Relaxed point defects in Ca5Pt2Bi (I4/mcm)

Each is one defect in a periodic cell, named by the atoms that it adds and removes. Nearby atoms may have rearranged, and its site needn't be the most stable one. Unless it was free, the lattice is the bulk crystal's, which may come from another functional.

One interstitial H atom (Bi2Ca10HPt4), relaxed in r2SCAN with the lattice free:
17
Lattice="-7.8454 0 0 0 -7.8454 0 11.7681 11.7681 7.2085" pbc="T T T"
Pt -7 -4.92 0.026
Pt -1.15 -2.925 0.025
Ca 1.155 -2.615 1.902
Ca -1.459 2.616 1.902
Ca -2.825 -1.25 1.97
Ca 2.521 1.251 1.97
Bi -0.152 0.001 3.604
H 3.771 0.001 3.604
Bi 3.771 3.923 3.604
Ca 5.021 1.251 5.238
Ca 2.521 6.596 5.237
Ca 1.155 2.616 5.305
Ca 6.386 5.23 5.305
Ca 11.616 3.923 7.208
Pt 8.691 4.921 7.182
Ca 7.693 7.846 7.208
Pt 6.696 10.771 7.182
